Relaxed structures from a DFT study of gaseous GeMe3(dmae); name: (2-dimethylaminoethoxy)trimethylgermane

They can include metastable forms and fragments. An ion may have rearranged or come apart. Learned potentials proposed many of the starting structures.

The neutral form of GeMe3(dmae) (7 C, 1 Ge, 19 H, 1 N and 1 O atoms, singlet), relaxed in ωB97X-D3(BJ):
29
pbc="F F F"
Ge -1.516 0.106 -0.78
C -0.901 -1.666 -1.298
H -0.273 -2.105 -0.514
H -1.764 -2.325 -1.483
H -0.315 -1.598 -2.227
C -2.009 0.209 1.101
H -2.187 1.252 1.404
H -2.943 -0.354 1.257
H -1.23 -0.225 1.741
C -3.004 0.642 -1.914
H -3.842 -0.067 -1.823
H -3.359 1.645 -1.635
H -2.684 0.669 -2.967
O -0.283 1.351 -1.177
C 0.672 1.832 -0.264
C 1.851 0.881 -0.093
N 1.5 -0.312 0.673
C 2.347 -1.445 0.338
C 1.524 -0.061 2.105
H 0.216 2.05 0.721
H 1.051 2.793 -0.656
H 2.164 0.569 -1.101
H 2.71 1.418 0.367
H 3.418 -1.267 0.58
H 2.268 -1.669 -0.736
H 2.017 -2.335 0.897
H 1.147 -0.942 2.648
H 0.878 0.791 2.359
H 2.548 0.164 2.477

The cation of GeMe3(dmae) (7 C, 1 Ge, 19 H, 1 N and 1 O atoms, charge +1, doublet), relaxed in ωB97X-D3(BJ):
29
pbc="F F F"
Ge -1.821 -0.365 -0.74
C -1.754 -2.218 -1.276
H -1.45 -2.856 -0.434
H -2.747 -2.547 -1.616
H -1.045 -2.357 -2.106
C -2.904 -0.02 0.83
H -2.833 1.033 1.141
H -3.96 -0.233 0.606
H -2.596 -0.663 1.667
C -2.176 0.872 -2.188
H -3.178 0.674 -2.6
H -2.159 1.918 -1.848
H -1.443 0.746 -2.999
O -0.075 -0.058 -0.224
C 0.284 1.187 0.268
C 1.825 1.353 0.145
N 2.476 0.263 0.822
C 2.791 -0.926 0.072
C 2.529 0.232 2.265
H -0.004 1.319 1.329
H -0.15 2.031 -0.303
H 2.111 1.33 -0.915
H 2.134 2.303 0.608
H 3.422 -0.659 -0.79
H 1.826 -1.31 -0.316
H 3.288 -1.667 0.709
H 1.74 -0.454 2.628
H 2.365 1.235 2.676
H 3.503 -0.165 2.588

The neutral form of GeMe2(dmae) (6 C, 1 Ge, 16 H, 1 N and 1 O atoms, doublet), relaxed in ωB97X-D3(BJ):
25
pbc="F F F"
Ge -0.476 1.261 -0.76
C -0.67 2.665 -2.133
H -1.628 3.194 -2.012
H 0.158 3.384 -2.022
H -0.627 2.229 -3.141
C -0.337 2.14 0.999
H 0.598 2.722 1.03
H -0.342 1.428 1.835
H -1.183 2.832 1.126
O 1.184 0.668 -1.188
C 1.84 -0.261 -0.365
C 1.047 -1.56 -0.259
N -0.242 -1.319 0.384
C -1.307 -2.176 -0.109
C -0.156 -1.358 1.835
H 2.019 0.156 0.647
H 2.83 -0.475 -0.805
H 0.864 -1.922 -1.282
H 1.633 -2.339 0.273
H -2.262 -1.878 0.351
H -1.131 -3.248 0.118
H -1.406 -2.057 -1.198
H -1.1 -1.001 2.276
H 0.041 -2.383 2.214
H 0.652 -0.702 2.188

The cation of GeMe2(dmae) (6 C, 1 Ge, 16 H, 1 N and 1 O atoms, charge +1, singlet), relaxed in ωB97X-D3(BJ):
25
pbc="F F F"
Ge 0.346 1.125 0.038
C 1.929 1.397 -1.012
H 1.72 1.256 -2.083
H 2.741 0.728 -0.699
H 2.258 2.436 -0.865
C -1.163 2.274 -0.261
H -1.446 2.299 -1.323
H -0.874 3.292 0.042
H -2.025 1.97 0.349
O 0.66 0.858 1.759
C 0.321 -0.443 2.215
C -0.702 -1.06 1.262
N -0.271 -0.777 -0.147
C 0.866 -1.654 -0.541
C -1.394 -0.948 -1.103
H 1.229 -1.067 2.292
H -0.117 -0.372 3.222
H -1.681 -0.578 1.4
H -0.82 -2.145 1.403
H 1.707 -1.511 0.148
H 0.544 -2.705 -0.511
H 1.187 -1.399 -1.558
H -1.057 -0.68 -2.114
H -1.728 -1.997 -1.1
H -2.23 -0.3 -0.813

The anion of GeMe2(dmae) (6 C, 1 Ge, 16 H, 1 N and 1 O atoms, charge -1, singlet), relaxed in ωB97X-D3(BJ):
25
pbc="F F F"
Ge 0.859 1.371 1.866
C 0.681 2.407 0.121
H 1.355 2.001 -0.655
H 0.954 3.464 0.301
H -0.352 2.39 -0.268
C 2.877 1.512 1.931
H 3.318 1.14 0.989
H 3.292 0.924 2.768
H 3.18 2.567 2.07
O 0.891 -0.38 1.1
C -0.218 -1.193 1.307
C -1.37 -0.99 0.315
N -1.139 -1.543 -1.023
C -0.074 -0.85 -1.737
C -2.359 -1.529 -1.804
H 0.085 -2.261 1.248
H -0.65 -1.033 2.32
H -1.61 0.096 0.266
H -2.262 -1.502 0.721
H -0.345 0.203 -1.975
H 0.136 -1.378 -2.684
H 0.83 -0.819 -1.116
H -2.18 -1.988 -2.791
H -2.752 -0.499 -1.975
H -3.146 -2.11 -1.295
